Relaxed structures: ZrPt3Al2

In ZrPt3Al2, one Al atom in 12 was replaced by Si, Ni or Zn. All runs used one cell of 36 atoms, in which the atoms and the lattice relaxed.

ZrPt3Al2 (P63/mmc), relaxed in r2SCAN (our DFT code):
{"group": "P6_3/mmc", "cell": {"a": 4.277, "c": 12.239}, "sites": [["Al", "4f", "1/3", "2/3", 0.5777], ["Pt", "2a", 0, 0, 0], ["Pt", "4f", "1/3", "2/3", 0.1325], ["Zr", "2b", 0, 0, 0.25]]}

ZrPt3Al2 (P63/mmc), relaxed in PBEsol (our DFT code):
{"group": "P6_3/mmc", "cell": {"a": 4.272, "c": 12.081}, "sites": [["Al", "4f", "1/3", "2/3", 0.581], ["Pt", "2a", 0, 0, 0], ["Pt", "4f", "1/3", "2/3", 0.1321], ["Zr", "2b", 0, 0, 0.25]]}

ZrPt3Al2 (P63/mmc), relaxed in optPBE-vdW (VASP):
{"group": "P6_3/mmc", "cell": {"a": 4.319, "c": 12.322}, "sites": [["Al", "4f", "1/3", "2/3", 0.5797], ["Pt", "2a", 0, 0, 0], ["Pt", "4f", "1/3", "2/3", 0.1324], ["Zr", "2b", 0, 0, 0.25]]}

ZrPt3Al2 (P63/mmc), relaxed in r2SCAN+rVV10 (our DFT code):
{"group": "P6_3/mmc", "cell": {"a": 4.267, "c": 12.185}, "sites": [["Al", "4f", "1/3", "2/3", 0.0784], ["Pt", "2a", 0, 0, 0], ["Pt", "4f", "1/3", "2/3", 0.6324], ["Zr", "2b", 0, 0, 0.25]]}

ZrPt3Al2 (P63/mmc), relaxed in HSE06 (our DFT code):
{"group": "P6_3/mmc", "cell": {"a": 4.277, "c": 12.134}, "sites": [["Al", "4f", "1/3", "2/3", 0.0795], ["Pt", "2a", 0, 0, 0], ["Pt", "4f", "1/3", "2/3", 0.6317], ["Zr", "2b", 0, 0, 0.25]]}

Si substituting for Al in ZrPt3Al2 (P63/mmc), 1 in 12, relaxed in r2SCAN (our DFT code):
{"group": "P31m", "cell": {"a": 7.402, "c": 12.226}, "sites": [["Al", "1a", 0, 0, 0.0776], ["Al", "2b", "1/3", "2/3", 0.0779], ["Al", "2b", "1/3", "2/3", 0.4214], ["Al", "3c", 0, 0.6636, 0.5794], ["Al", "3c", 0, 0.6666, 0.9222], ["Pt", "1a", 0, 0, 0.6258], ["Pt", "1a", 0, 0, 0.8653], ["Pt", "2b", "1/3", "2/3", 0.6322], ["Pt", "2b", "1/3", "2/3", 0.8676], ["Pt", "3c", 0, 0.3329, 0], ["Pt", "3c", 0, 0.3331, 0.4998], ["Pt", "3c", 0, 0.6667, 0.1328], ["Pt", "3c", 0, 0.6734, 0.3693], ["Si", "1a", 0, 0, 0.4219], ["Zr", "3c", 0, 0.3323, 0.7503], ["Zr", "3c", 0, 0.335, 0.2499]]}

Si substituting for Al in ZrPt3Al2 (P63/mmc), 1 in 12, relaxed in PBEsol (our DFT code):
{"group": "P31m", "cell": {"a": 7.394, "c": 12.065}, "sites": [["Al", "1a", 0, 0, 0.9194], ["Al", "2b", "1/3", "2/3", 0.582], ["Al", "2b", "1/3", "2/3", 0.9187], ["Al", "3c", 0, 0.3334, 0.0811], ["Al", "3c", 0, 0.3361, 0.4172], ["Pt", "1a", 0, 0, 0.1344], ["Pt", "1a", 0, 0, 0.3748], ["Pt", "2b", "1/3", "2/3", 0.132], ["Pt", "2b", "1/3", "2/3", 0.3681], ["Pt", "3c", 0, 0.3264, 0.6303], ["Pt", "3c", 0, 0.3332, 0.8676], ["Pt", "3c", 0, 0.6662, 0.5001], ["Pt", "3c", 0, 0.667, 0], ["Si", "1a", 0, 0, 0.5812], ["Zr", "3c", 0, 0.6653, 0.7501], ["Zr", "3c", 0, 0.6677, 0.2498]]}

Si substituting for Al in ZrPt3Al2 (P63/mmc), 1 in 12, relaxed in optPBE-vdW (VASP):
{"group": "P31m", "cell": {"a": 7.477, "c": 12.308}, "sites": [["Al", "1a", 0, 0, 0.9206], ["Al", "2b", "1/3", "2/3", 0.5806], ["Al", "2b", "1/3", "2/3", 0.9199], ["Al", "3c", 0, 0.3334, 0.0798], ["Al", "3c", 0, 0.3361, 0.4185], ["Pt", "1a", 0, 0, 0.1352], ["Pt", "1a", 0, 0, 0.3748], ["Pt", "2b", "1/3", "2/3", 0.1321], ["Pt", "2b", "1/3", "2/3", 0.3676], ["Pt", "3c", 0, 0.3274, 0.6307], ["Pt", "3c", 0, 0.3332, 0.8674], ["Pt", "3c", 0, 0.6656, 0.4998], ["Pt", "3c", 0, 0.6674, 0], ["Si", "1a", 0, 0, 0.5811], ["Zr", "3c", 0, 0.665, 0.75], ["Zr", "3c", 0, 0.6676, 0.2497]]}

Si substituting for Al in ZrPt3Al2 (P63/mmc), 1 in 12, relaxed in r2SCAN+rVV10 (our DFT code):
{"group": "P31m", "cell": {"a": 7.386, "c": 12.171}, "sites": [["Al", "1a", 0, 0, 0.9219], ["Al", "2b", "1/3", "2/3", 0.5793], ["Al", "2b", "1/3", "2/3", 0.9214], ["Al", "3c", 0, 0.3334, 0.0784], ["Al", "3c", 0, 0.3363, 0.4199], ["Pt", "1a", 0, 0, 0.1345], ["Pt", "1a", 0, 0, 0.3743], ["Pt", "2b", "1/3", "2/3", 0.1323], ["Pt", "2b", "1/3", "2/3", 0.3679], ["Pt", "3c", 0, 0.3267, 0.6306], ["Pt", "3c", 0, 0.3333, 0.8674], ["Pt", "3c", 0, 0.6667, 0.5002], ["Pt", "3c", 0, 0.6671, 0], ["Si", "1a", 0, 0, 0.5788], ["Zr", "3c", 0, 0.6651, 0.7501], ["Zr", "3c", 0, 0.6677, 0.2497]]}

Si substituting for Al in ZrPt3Al2 (P63/mmc), 1 in 12, relaxed in HSE06 (our DFT code):
{"group": "P31m", "cell": {"a": 7.402, "c": 12.127}, "sites": [["Al", "1a", 0, 0, 0.9209], ["Al", "2b", "1/3", "2/3", 0.5802], ["Al", "2b", "1/3", "2/3", 0.9204], ["Al", "3c", 0, 0.3335, 0.0794], ["Al", "3c", 0, 0.3362, 0.4191], ["Pt", "1a", 0, 0, 0.1338], ["Pt", "1a", 0, 0, 0.3753], ["Pt", "2b", "1/3", "2/3", 0.1317], ["Pt", "2b", "1/3", "2/3", 0.3684], ["Pt", "3c", 0, 0.3261, 0.6301], ["Pt", "3c", 0, 0.3333, 0.8681], ["Pt", "3c", 0, 0.6659, 0.5001], ["Pt", "3c", 0, 0.667, 0], ["Si", "1a", 0, 0, 0.5794], ["Zr", "3c", 0, 0.6654, 0.75], ["Zr", "3c", 0, 0.6678, 0.2496]]}

Ni substituting for Al in ZrPt3Al2 (P63/mmc), 1 in 12, relaxed in r2SCAN (our DFT code):
{"group": "P31m", "cell": {"a": 7.408, "c": 12.147}, "sites": [["Al", "1a", 0, 0, 0.0767], ["Al", "2b", "1/3", "2/3", 0.0812], ["Al", "2b", "1/3", "2/3", 0.4227], ["Al", "3c", 0, 0.6661, 0.5771], ["Al", "3c", 0, 0.667, 0.9224], ["Ni", "1a", 0, 0, 0.4015], ["Pt", "1a", 0, 0, 0.629], ["Pt", "1a", 0, 0, 0.8642], ["Pt", "2b", "1/3", "2/3", 0.6337], ["Pt", "2b", "1/3", "2/3", 0.8685], ["Pt", "3c", 0, 0.3291, 0.4998], ["Pt", "3c", 0, 0.3321, 0], ["Pt", "3c", 0, 0.6591, 0.3689], ["Pt", "3c", 0, 0.6646, 0.1334], ["Zr", "3c", 0, 0.3206, 0.2544], ["Zr", "3c", 0, 0.3328, 0.7494]]}

Ni substituting for Al in ZrPt3Al2 (P63/mmc), 1 in 12, relaxed in PBEsol (our DFT code):
{"group": "P31m", "cell": {"a": 7.399, "c": 11.994}, "sites": [["Al", "1a", 0, 0, 0.9201], ["Al", "2b", "1/3", "2/3", 0.5808], ["Al", "2b", "1/3", "2/3", 0.9154], ["Al", "3c", 0, 0.333, 0.0807], ["Al", "3c", 0, 0.334, 0.4197], ["Ni", "1a", 0, 0, 0.6013], ["Pt", "1a", 0, 0, 0.1358], ["Pt", "1a", 0, 0, 0.372], ["Pt", "2b", "1/3", "2/3", 0.1311], ["Pt", "2b", "1/3", "2/3", 0.3668], ["Pt", "3c", 0, 0.3356, 0.8669], ["Pt", "3c", 0, 0.3403, 0.6305], ["Pt", "3c", 0, 0.668, 0], ["Pt", "3c", 0, 0.6712, 0.5004], ["Zr", "3c", 0, 0.6672, 0.2505], ["Zr", "3c", 0, 0.68, 0.7454]]}

Ni substituting for Al in ZrPt3Al2 (P63/mmc), 1 in 12, relaxed in optPBE-vdW (VASP):
{"group": "P31m", "cell": {"a": 7.484, "c": 12.233}, "sites": [["Al", "1a", 0, 0, 0.0786], ["Al", "2b", "1/3", "2/3", 0.0834], ["Al", "2b", "1/3", "2/3", 0.421], ["Al", "3c", 0, 0.6662, 0.5788], ["Al", "3c", 0, 0.667, 0.9206], ["Ni", "1a", 0, 0, 0.3966], ["Pt", "1a", 0, 0, 0.6295], ["Pt", "1a", 0, 0, 0.8644], ["Pt", "2b", "1/3", "2/3", 0.6336], ["Pt", "2b", "1/3", "2/3", 0.8687], ["Pt", "3c", 0, 0.328, 0.4998], ["Pt", "3c", 0, 0.3319, 0.0001], ["Pt", "3c", 0, 0.6571, 0.369], ["Pt", "3c", 0, 0.6642, 0.1334], ["Zr", "3c", 0, 0.319, 0.2546], ["Zr", "3c", 0, 0.3329, 0.7496]]}

Ni substituting for Al in ZrPt3Al2 (P63/mmc), 1 in 12, relaxed in r2SCAN+rVV10 (our DFT code):
{"group": "P31m", "cell": {"a": 7.392, "c": 12.093}, "sites": [["Al", "1a", 0, 0, 0.0774], ["Al", "2b", "1/3", "2/3", 0.0819], ["Al", "2b", "1/3", "2/3", 0.4219], ["Al", "3c", 0, 0.666, 0.5778], ["Al", "3c", 0, 0.667, 0.9218], ["Ni", "1a", 0, 0, 0.401], ["Pt", "1a", 0, 0, 0.6287], ["Pt", "1a", 0, 0, 0.8643], ["Pt", "2b", "1/3", "2/3", 0.6335], ["Pt", "2b", "1/3", "2/3", 0.8686], ["Pt", "3c", 0, 0.329, 0.4997], ["Pt", "3c", 0, 0.3321, 0], ["Pt", "3c", 0, 0.6594, 0.3691], ["Pt", "3c", 0, 0.6645, 0.1333], ["Zr", "3c", 0, 0.3207, 0.2544], ["Zr", "3c", 0, 0.3328, 0.7494]]}

Ni substituting for Al in ZrPt3Al2 (P63/mmc), 1 in 12, relaxed in HSE06 (our DFT code):
{"group": "P31m", "cell": {"a": 7.407, "c": 12.052}, "sites": [["Al", "1a", 0, 0, 0.078], ["Al", "2b", "1/3", "2/3", 0.0835], ["Al", "2b", "1/3", "2/3", 0.4209], ["Al", "3c", 0, 0.667, 0.5779], ["Al", "3c", 0, 0.667, 0.9206], ["Ni", "1a", 0, 0, 0.4003], ["Pt", "1a", 0, 0, 0.6292], ["Pt", "1a", 0, 0, 0.865], ["Pt", "2b", "1/3", "2/3", 0.6333], ["Pt", "2b", "1/3", "2/3", 0.8693], ["Pt", "3c", 0, 0.3305, 0.5003], ["Pt", "3c", 0, 0.332, 0.9998], ["Pt", "3c", 0, 0.6585, 0.369], ["Pt", "3c", 0, 0.6647, 0.1323], ["Zr", "3c", 0, 0.3194, 0.2551], ["Zr", "3c", 0, 0.333, 0.7495]]}

Zn substituting for Al in ZrPt3Al2 (P63/mmc), 1 in 12, relaxed in r2SCAN (our DFT code):
{"group": "P31m", "cell": {"a": 7.413, "c": 12.208}, "sites": [["Al", "1a", 0, 0, 0.9221], ["Al", "2b", "1/3", "2/3", 0.5771], ["Al", "2b", "1/3", "2/3", 0.9214], ["Al", "3c", 0, 0.3329, 0.4234], ["Al", "3c", 0, 0.3333, 0.0779], ["Pt", "1a", 0, 0, 0.1326], ["Pt", "1a", 0, 0, 0.3666], ["Pt", "2b", "1/3", "2/3", 0.1322], ["Pt", "2b", "1/3", "2/3", 0.3666], ["Pt", "3c", 0, 0.3332, 0.8673], ["Pt", "3c", 0, 0.3385, 0.6334], ["Pt", "3c", 0, 0.6663, 0.4988], ["Pt", "3c", 0, 0.6667, 0.9998], ["Zn", "1a", 0, 0, 0.5852], ["Zr", "3c", 0, 0.667, 0.2504], ["Zr", "3c", 0, 0.6674, 0.7487]]}

Zn substituting for Al in ZrPt3Al2 (P63/mmc), 1 in 12, relaxed in PBEsol (our DFT code):
{"group": "P31m", "cell": {"a": 7.402, "c": 12.053}, "sites": [["Al", "1a", 0, 0, 0.919], ["Al", "2b", "1/3", "2/3", 0.5802], ["Al", "2b", "1/3", "2/3", 0.9181], ["Al", "3c", 0, 0.333, 0.4202], ["Al", "3c", 0, 0.3333, 0.0811], ["Pt", "1a", 0, 0, 0.1324], ["Pt", "1a", 0, 0, 0.3673], ["Pt", "2b", "1/3", "2/3", 0.1317], ["Pt", "2b", "1/3", "2/3", 0.367], ["Pt", "3c", 0, 0.3333, 0.8677], ["Pt", "3c", 0, 0.3382, 0.6329], ["Pt", "3c", 0, 0.6665, 0.4991], ["Pt", "3c", 0, 0.6667, 0.9998], ["Zn", "1a", 0, 0, 0.5884], ["Zr", "3c", 0, 0.667, 0.2504], ["Zr", "3c", 0, 0.6678, 0.7485]]}

Zn substituting for Al in ZrPt3Al2 (P63/mmc), 1 in 12, relaxed in optPBE-vdW (VASP):
{"group": "P31m", "cell": {"a": 7.488, "c": 12.293}, "sites": [["Al", "1a", 0, 0, 0.0798], ["Al", "2b", "1/3", "2/3", 0.0806], ["Al", "2b", "1/3", "2/3", 0.4212], ["Al", "3c", 0, 0.6666, 0.9202], ["Al", "3c", 0, 0.6673, 0.5784], ["Pt", "1a", 0, 0, 0.6337], ["Pt", "1a", 0, 0, 0.8675], ["Pt", "2b", "1/3", "2/3", 0.6335], ["Pt", "2b", "1/3", "2/3", 0.8681], ["Pt", "3c", 0, 0.3333, 0.0003], ["Pt", "3c", 0, 0.3338, 0.5014], ["Pt", "3c", 0, 0.6602, 0.3666], ["Pt", "3c", 0, 0.6668, 0.1326], ["Zn", "1a", 0, 0, 0.4108], ["Zr", "3c", 0, 0.3324, 0.2512], ["Zr", "3c", 0, 0.3331, 0.7498]]}

Zn substituting for Al in ZrPt3Al2 (P63/mmc), 1 in 12, relaxed in r2SCAN+rVV10 (our DFT code):
{"group": "P31m", "cell": {"a": 7.396, "c": 12.152}, "sites": [["Al", "1a", 0, 0, 0.0786], ["Al", "2b", "1/3", "2/3", 0.0793], ["Al", "2b", "1/3", "2/3", 0.4222], ["Al", "3c", 0, 0.6667, 0.9215], ["Al", "3c", 0, 0.667, 0.5773], ["Pt", "1a", 0, 0, 0.6331], ["Pt", "1a", 0, 0, 0.8675], ["Pt", "2b", "1/3", "2/3", 0.6332], ["Pt", "2b", "1/3", "2/3", 0.868], ["Pt", "3c", 0, 0.3333, 0.0002], ["Pt", "3c", 0, 0.3336, 0.501], ["Pt", "3c", 0, 0.6617, 0.3668], ["Pt", "3c", 0, 0.6668, 0.1326], ["Zn", "1a", 0, 0, 0.4141], ["Zr", "3c", 0, 0.3325, 0.2514], ["Zr", "3c", 0, 0.3329, 0.7496]]}

Zn substituting for Al in ZrPt3Al2 (P63/mmc), 1 in 12, relaxed in HSE06 (our DFT code):
{"group": "P31m", "cell": {"a": 7.414, "c": 12.107}, "sites": [["Al", "1a", 0, 0, 0.9204], ["Al", "2b", "1/3", "2/3", 0.5787], ["Al", "2b", "1/3", "2/3", 0.9196], ["Al", "3c", 0, 0.3325, 0.4218], ["Al", "3c", 0, 0.3333, 0.0797], ["Pt", "1a", 0, 0, 0.1317], ["Pt", "1a", 0, 0, 0.3667], ["Pt", "2b", "1/3", "2/3", 0.1312], ["Pt", "2b", "1/3", "2/3", 0.3672], ["Pt", "3c", 0, 0.3332, 0.8682], ["Pt", "3c", 0, 0.3392, 0.6329], ["Pt", "3c", 0, 0.6657, 0.4987], ["Pt", "3c", 0, 0.6667, 0.9998], ["Zn", "1a", 0, 0, 0.5866], ["Zr", "3c", 0, 0.6668, 0.2505], ["Zr", "3c", 0, 0.6671, 0.7487]]}
